Relaxed structures from a DFT study of the reaction O-Hf(NEtMe)3* → O-Hf(NEtMe)(NMeCHMe)* + HNEtMe (hydrogen transfer between ligands; following O-H* + Hf(NEtMe)4 → O-Hf(NEtMe)3* + HNEtMe; the grafted Hf is bonded to one O and one OH of the surface) on α-cristobalite SiO2(101) with 4.9 single silanols per nm²

They can include metastable forms and reference structures, such as a clean host or a free molecule. Learned potentials proposed many of the starting structures, and made any amorphous part.

A slab (C6H30HfN2O64Si32), relaxed in r2SCAN+rVV10 with the first 40 atoms held:
135
Lattice="12.8567 0 0 -2.0524 12.6918 0 0 0 25" pbc="T T F"
H 7.08 2.814 6
H 3.353 5.987 6
H -0.375 9.16 6
H 8.755 12.333 6
H 1.73 0.184 6.474
H 10.859 3.357 6.474
H 7.132 6.53 6.474
H 3.405 9.703 6.474
O 5.86 1.102 7.332
O 2.133 4.275 7.332
O 11.262 7.448 7.332
O 7.535 10.621 7.332
Si 6.589 2.542 7.355
Si 2.862 5.715 7.355
Si -0.866 8.888 7.355
Si 8.264 12.061 7.355
Si 2.254 0.295 7.843
O 9.267 0.518 7.774
Si 11.383 3.467 7.843
O 5.539 3.691 7.774
Si 7.656 6.64 7.843
O 1.812 6.864 7.774
Si 3.929 9.813 7.843
O 10.941 10.037 7.774
O 0 2.816 7.898
O 9.129 5.989 7.898
O 5.402 9.162 7.898
O 1.675 12.335 7.898
Si 5.232 0.017 8.345
O 2.383 1.84 8.29
Si 1.505 3.19 8.345
O 11.512 5.013 8.29
Si 10.634 6.363 8.345
O 7.785 8.186 8.29
Si 6.907 9.536 8.345
O 4.058 11.358 8.29
O 7.806 2.577 8.414
O 4.078 5.75 8.414
O 0.351 8.923 8.414
O 9.481 12.096 8.414
Si 9.109 1.721 8.848
O 10.406 2.679 8.864
Si 5.378 4.892 8.852
O 6.679 5.85 8.862
Si 1.651 8.064 8.853
O 2.952 9.022 8.862
Si 10.779 11.236 8.852
O -0.776 12.193 8.863
O 5.234 0.65 9.836
O 1.515 3.842 9.816
O 10.649 7.005 9.824
O 6.919 10.186 9.824
O 5.202 4.304 10.345
O 1.468 7.473 10.344
O 10.57 10.651 10.342
O 8.947 1.14 10.351
O 0.056 2.193 11.247
O 9.159 5.378 11.248
O 5.447 8.533 11.23
O 1.68 11.72 11.244
Si 4.519 0.437 11.269
Si 0.84 3.613 11.258
Si 9.969 6.782 11.263
Si 6.251 9.932 11.264
O 3.56 1.677 11.625
O -0.183 4.824 11.575
O 8.963 8.003 11.588
O 5.236 11.147 11.62
Si 9.426 1.388 11.878
Si 5.657 4.538 11.882
Si 1.929 7.714 11.88
Si 11.063 10.868 11.871
O -0.341 10.224 12.105
O 10.879 0.776 12.192
O 9.516 2.954 12.234
O 7.124 3.92 12.165
O 5.792 6.112 12.216
O 3.399 7.102 12.151
O 2.044 9.282 12.217
O -1.662 12.439 12.214
O 5.7 0.418 12.408
Si 12.445 1.134 12.389
O 1.995 3.652 12.38
Si 8.669 4.321 12.382
O 11.121 6.793 12.399
Si 4.948 7.478 12.368
O 7.4 9.967 12.401
Si 1.196 10.654 12.389
Si -0.402 5.938 12.734
Si 8.735 9.114 12.745
Si 5.022 12.324 12.687
O 8.336 0.616 12.812
Si 3.311 2.796 12.794
O 4.595 3.791 12.836
O 0.867 6.935 12.825
O 9.994 10.12 12.835
O 5.206 8.146 13.828
O 1.472 11.297 13.819
O -0.129 1.778 13.854
O 8.913 4.976 13.854
H 0.797 1.771 14.148
O 2.974 2.135 14.21
H 9.827 4.944 14.171
O -0.752 5.214 14.151
H 6.115 8.105 14.153
O 8.383 8.391 14.162
O 4.69 11.674 14.192
H 6.232 1.905 14.379
H -0.281 4.403 14.369
H 8.81 7.551 14.358
H 5.233 10.968 14.566
H 3.726 1.724 14.825
Hf 2.715 11.843 15.284
C 5.954 2.062 15.423
H 5.682 3.121 15.52
N 4.819 1.206 15.792
H 2.846 8.585 15.776
H 6.842 1.886 16.04
H 4.478 8.547 16.424
C 3.467 8.911 16.617
C 3.455 10.423 16.773
N 2.119 11.015 16.934
H 3.957 2.684 17.011
C 4.228 1.62 17.078
H 3.293 1.068 17.212
H 3.102 8.389 17.512
H 4.147 10.742 17.572
H 0.297 11.162 17.937
H 1.035 9.556 17.998
C 1.25 10.632 18.008
H 6.045 1.969 18.222
C 5.123 1.389 18.286
H 5.379 0.331 18.368
H 1.701 10.867 18.983
H 4.609 1.689 19.201

A slab (C6H30HfN2O64Si32), relaxed in r2SCAN+rVV10 with the first 40 atoms held:
135
Lattice="12.8567 0 0 -2.0524 12.6918 0 0 0 25" pbc="T T F"
H 7.08 2.814 6
H 3.353 5.987 6
H -0.375 9.16 6
H 8.755 12.333 6
H 1.73 0.184 6.474
H 10.859 3.357 6.474
H 7.132 6.53 6.474
H 3.405 9.703 6.474
O 5.86 1.102 7.332
O 2.133 4.275 7.332
O 11.262 7.448 7.332
O 7.535 10.621 7.332
Si 6.589 2.542 7.355
Si 2.862 5.715 7.355
Si -0.866 8.888 7.355
Si 8.264 12.061 7.355
Si 2.254 0.295 7.843
O 9.267 0.518 7.774
Si 11.383 3.467 7.843
O 5.539 3.691 7.774
Si 7.656 6.64 7.843
O 1.812 6.864 7.774
Si 3.929 9.813 7.843
O 10.941 10.037 7.774
O 0 2.816 7.898
O 9.129 5.989 7.898
O 5.402 9.162 7.898
O 1.675 12.335 7.898
Si 5.232 0.017 8.345
O 2.383 1.84 8.29
Si 1.505 3.19 8.345
O 11.512 5.013 8.29
Si 10.634 6.363 8.345
O 7.785 8.186 8.29
Si 6.907 9.536 8.345
O 4.058 11.358 8.29
O 7.806 2.577 8.414
O 4.078 5.75 8.414
O 0.351 8.923 8.414
O 9.481 12.096 8.414
Si 1.652 8.064 8.849
Si 10.775 11.236 8.848
Si 9.113 1.722 8.852
O 10.405 2.685 8.862
Si 5.376 4.891 8.86
O 6.678 5.849 8.861
O 2.951 9.025 8.863
O -0.774 12.184 8.864
O 5.242 0.616 9.848
O 1.506 3.864 9.8
O 10.651 7.011 9.823
O 6.926 10.19 9.821
O 1.479 7.474 10.343
O 10.515 10.644 10.326
O 8.993 1.149 10.365
O 5.193 4.331 10.363
O 9.121 5.413 11.239
O 5.411 8.565 11.222
Si 6.234 9.955 11.248
Si 4.496 0.494 11.278
O 0.068 2.233 11.264
Si 0.856 3.655 11.257
Si 9.955 6.8 11.256
O 1.604 11.8 11.316
O 3.592 1.781 11.549
O -0.183 4.869 11.552
O 8.956 8.033 11.568
O 5.237 11.192 11.58
Si 9.446 1.431 11.899
Si 5.613 4.557 11.916
Si 1.905 7.749 11.88
Si 11.001 10.882 11.851
O -0.41 10.202 12.051
O 9.491 3.003 12.234
O 7.095 3.963 12.191
O 5.749 6.143 12.243
O 3.373 7.171 12.218
O 2.006 9.333 12.178
O -1.689 12.447 12.17
O 10.899 0.864 12.289
O 5.672 0.413 12.433
Si 12.492 1.177 12.426
O 2.021 3.745 12.35
Si 8.638 4.364 12.381
O 11.092 6.798 12.408
Si 4.932 7.521 12.38
O 7.363 9.975 12.404
Si 1.1 10.665 12.363
Si -0.413 5.959 12.725
Si 8.704 9.124 12.736
Si 5.024 12.359 12.661
O 8.324 0.66 12.806
Si 3.275 2.796 12.827
O 0.829 6.996 12.827
O 9.945 10.15 12.841
O 4.576 3.81 12.883
O 8.898 5.032 13.849
O 5.238 8.236 13.822
O 0.048 1.777 13.869
O 1.288 11.199 13.871
H 1.021 1.808 14.061
O 2.922 2.023 14.139
O -0.726 5.218 14.143
H 6.158 8.17 14.117
O 8.349 8.369 14.138
O 4.764 11.601 14.148
H 9.813 4.988 14.161
H 5.146 10.713 14.238
H -0.254 4.399 14.33
H 8.732 7.496 14.283
H 6.474 2.329 14.805
H 2.189 8.726 14.795
H 4.236 1.497 14.978
Hf 2.73 11.592 15.109
N 5.004 1.026 15.539
H 3.436 7.905 15.707
C 6.122 1.941 15.764
C 2.634 8.649 15.792
N 3.222 9.946 16.139
H 6.947 1.42 16.253
H 2.357 1.102 16.43
H 5.82 2.786 16.389
H 1.15 7.221 16.426
C 4.358 0.342 16.688
C 1.567 8.171 16.768
H 0.755 8.898 16.835
H 4.914 9.157 17.121
C 3.097 0.981 17.22
C 4.114 9.893 17.279
H 4.587 10.866 17.443
H 5.114 0.205 17.474
H 3.28 1.972 17.653
H 1.971 8.016 17.769
H 2.667 0.352 18.002
H 3.594 9.629 18.207

A slab (C6H30HfN2O64Si32), relaxed in r2SCAN+rVV10 with the first 40 atoms held:
135
Lattice="12.8567 0 0 -2.0524 12.6918 0 0 0 25" pbc="T T F"
H 7.08 2.814 6
H 3.353 5.987 6
H -0.375 9.16 6
H 8.755 12.333 6
H 1.73 0.184 6.474
H 10.859 3.357 6.474
H 7.132 6.53 6.474
H 3.405 9.703 6.474
O 5.86 1.102 7.332
O 2.133 4.275 7.332
O 11.262 7.448 7.332
O 7.535 10.621 7.332
Si 6.589 2.542 7.355
Si 2.862 5.715 7.355
Si -0.866 8.888 7.355
Si 8.264 12.061 7.355
Si 2.254 0.294 7.843
O 9.266 0.518 7.774
Si 11.383 3.467 7.843
O 5.539 3.691 7.774
Si 7.656 6.64 7.843
O 1.812 6.864 7.774
Si 3.929 9.813 7.843
O 10.942 10.037 7.774
O 0 2.816 7.898
O 9.129 5.989 7.898
O 5.402 9.162 7.898
O 1.675 12.335 7.898
Si 5.232 0.017 8.345
O 2.383 1.84 8.29
Si 1.505 3.19 8.345
O 11.512 5.013 8.29
Si 10.634 6.363 8.345
O 7.785 8.186 8.29
Si 6.907 9.536 8.345
O 4.058 11.358 8.29
O 7.806 2.577 8.414
O 4.078 5.75 8.414
O 0.351 8.923 8.414
O 9.48 12.096 8.414
Si 1.651 8.063 8.847
Si 9.114 1.722 8.852
O 10.405 2.685 8.862
Si 5.376 4.891 8.86
O 6.677 5.85 8.86
O 2.95 9.024 8.863
Si 10.778 11.236 8.851
O -0.773 12.187 8.864
O 5.225 0.609 9.849
O 1.507 3.878 9.793
O 10.649 7.018 9.82
O 6.914 10.192 9.823
O 1.472 7.453 10.33
O 10.553 10.648 10.338
O 8.994 1.153 10.367
O 5.198 4.328 10.362
Si 0.85 3.675 11.246
O 9.098 5.441 11.234
Si 9.944 6.821 11.25
O 5.384 8.6 11.243
Si 4.5 0.526 11.293
O 0.077 2.247 11.255
Si 6.221 9.982 11.255
O 1.616 11.832 11.41
O 3.591 1.818 11.532
O -0.202 4.878 11.535
O 8.955 8.063 11.555
O 5.24 11.232 11.591
Si 9.454 1.454 11.897
Si 5.614 4.572 11.912
Si 1.898 7.737 11.863
Si 11.018 10.901 11.87
O 2.011 9.324 12.131
O -0.395 10.237 12.13
O 9.497 3.03 12.212
O 7.092 3.976 12.205
O 5.755 6.162 12.214
O 3.364 7.154 12.204
O -1.686 12.47 12.177
O 10.907 0.89 12.288
O 2.015 3.782 12.34
O 5.701 0.5 12.417
Si 12.498 1.201 12.424
Si 8.636 4.384 12.378
O 11.078 6.81 12.405
Si 4.918 7.526 12.377
O 7.356 9.993 12.409
Si 1.135 10.655 12.419
Si -0.429 5.965 12.713
Si 8.701 9.145 12.732
Si 5.026 12.411 12.663
O 8.343 0.689 12.819
Si 3.268 2.829 12.809
O 0.816 6.997 12.813
O 9.94 10.173 12.841
O 4.568 3.841 12.883
O 8.91 5.049 13.845
O 5.202 8.207 13.838
O 0.055 1.814 13.863
H 1.031 1.852 14.047
O 1.392 11.091 13.951
O 2.899 2.047 14.112
H 9.831 5.009 14.144
O -0.743 5.216 14.127
H 6.124 8.154 14.133
O 8.354 8.38 14.131
O 4.745 11.669 14.153
H -0.281 4.387 14.303
H 8.737 7.505 14.266
H 5.195 10.819 14.282
H 2.551 8.379 14.604
H 4.119 1.429 14.937
H 6.358 2.31 14.888
Hf 2.769 11.543 15.24
N 4.87 0.992 15.562
C 2.246 8.191 15.634
H 2.094 7.117 15.739
C 5.915 1.98 15.831
H 1.287 8.686 15.806
H 2.126 0.84 16.193
H 5.503 2.853 16.344
H 4.244 8.132 16.419
N 3.56 10.109 16.405
H 6.699 1.544 16.454
C 3.312 8.691 16.586
C 4.169 0.333 16.698
C 2.802 0.879 17.046
H 4.775 11.69 17.104
H 5.542 10.101 17.157
C 4.585 10.624 17.294
H 2.84 1.923 17.381
H 4.84 0.33 17.566
H 3.013 8.503 17.628
H 2.37 0.285 17.853
H 4.297 10.537 18.35

A slab (C6H30HfN2O64Si32), relaxed in r2SCAN+rVV10 with the first 40 atoms held:
135
Lattice="12.8567 0 0 -2.0524 12.6918 0 0 0 25" pbc="T T F"
H 7.08 2.814 6
H 3.353 5.987 6
H -0.375 9.16 6
H 8.755 12.333 6
H 1.73 0.184 6.474
H 10.859 3.357 6.474
H 7.132 6.53 6.474
H 3.405 9.703 6.474
O 5.86 1.102 7.332
O 2.133 4.275 7.332
O 11.262 7.448 7.332
O 7.535 10.621 7.332
Si 6.589 2.542 7.355
Si 2.862 5.715 7.355
Si -0.866 8.888 7.355
Si 8.264 12.061 7.355
Si 2.254 0.295 7.843
O 9.267 0.518 7.774
Si 11.383 3.467 7.843
O 5.539 3.691 7.774
Si 7.656 6.64 7.843
O 1.812 6.864 7.774
Si 3.929 9.813 7.843
O 10.941 10.037 7.774
O 0 2.816 7.898
O 9.129 5.989 7.898
O 5.402 9.162 7.898
O 1.675 12.335 7.898
Si 5.232 0.017 8.345
O 2.383 1.84 8.29
Si 1.505 3.19 8.345
O 11.512 5.013 8.29
Si 10.634 6.363 8.345
O 7.785 8.186 8.29
Si 6.907 9.536 8.345
O 4.058 11.358 8.29
O 7.806 2.577 8.414
O 4.078 5.75 8.414
O 0.351 8.923 8.414
O 9.481 12.096 8.414
Si 1.651 8.063 8.846
Si 9.114 1.723 8.852
O 10.405 2.685 8.862
Si 5.376 4.891 8.859
O 6.678 5.85 8.86
O 2.95 9.024 8.863
Si 10.778 11.236 8.851
O -0.773 12.187 8.864
O 5.225 0.61 9.849
O 1.506 3.877 9.793
O 10.648 7.018 9.82
O 6.914 10.19 9.823
O 1.472 7.455 10.33
O 10.554 10.647 10.337
O 8.994 1.153 10.367
O 5.198 4.328 10.361
Si 0.849 3.675 11.247
O 9.097 5.44 11.234
Si 9.943 6.821 11.25
O 5.383 8.6 11.244
Si 4.499 0.526 11.291
O 0.075 2.248 11.256
Si 6.22 9.981 11.255
O 1.615 11.833 11.407
O 3.591 1.818 11.53
O -0.201 4.879 11.536
O 8.954 8.063 11.555
O 5.24 11.232 11.588
Si 9.453 1.454 11.896
Si 5.614 4.573 11.912
Si 1.897 7.739 11.864
Si 11.018 10.901 11.869
O 2.01 9.325 12.132
O -0.395 10.237 12.13
O 9.496 3.03 12.211
O 7.091 3.976 12.205
O 5.754 6.162 12.216
O 3.363 7.155 12.205
O -1.687 12.469 12.174
O 10.905 0.89 12.289
O 2.014 3.78 12.341
O 5.7 0.499 12.416
Si 12.497 1.2 12.424
Si 8.635 4.384 12.378
O 11.077 6.81 12.405
Si 4.916 7.526 12.379
O 7.354 9.992 12.41
Si 1.135 10.657 12.418
Si -0.429 5.966 12.713
Si 8.7 9.145 12.732
Si 5.025 12.41 12.661
O 8.342 0.689 12.818
Si 3.268 2.828 12.809
O 0.815 6.999 12.812
O 9.939 10.173 12.84
O 4.567 3.841 12.882
O 8.909 5.048 13.845
O 5.2 8.208 13.84
O 0.055 1.81 13.864
O 1.391 11.097 13.949
H 1.031 1.847 14.047
O 2.903 2.044 14.112
H 9.829 5.007 14.145
O -0.742 5.218 14.128
H 6.12 8.153 14.136
O 8.354 8.38 14.131
O 4.745 11.666 14.149
H -0.277 4.392 14.307
H 8.739 7.506 14.267
H 5.19 10.813 14.276
H 2.498 8.373 14.615
H 4.138 1.438 14.938
H 6.378 2.315 14.877
Hf 2.77 11.551 15.235
N 4.89 1.001 15.559
C 2.2 8.208 15.651
C 5.941 1.984 15.822
H 2.02 7.14 15.774
H 1.255 8.731 15.825
H 2.149 0.889 16.221
H 5.537 2.857 16.34
H 6.728 1.543 16.438
H 4.206 8.12 16.406
N 3.557 10.108 16.391
C 3.287 8.696 16.584
C 4.189 0.348 16.698
C 2.837 0.917 17.065
H 5.555 10.069 17.097
H 4.814 11.67 17.056
C 4.61 10.608 17.255
H 2.899 1.96 17.397
H 4.87 0.33 17.559
H 3 8.518 17.632
H 2.406 0.332 17.879
H 4.346 10.528 18.318
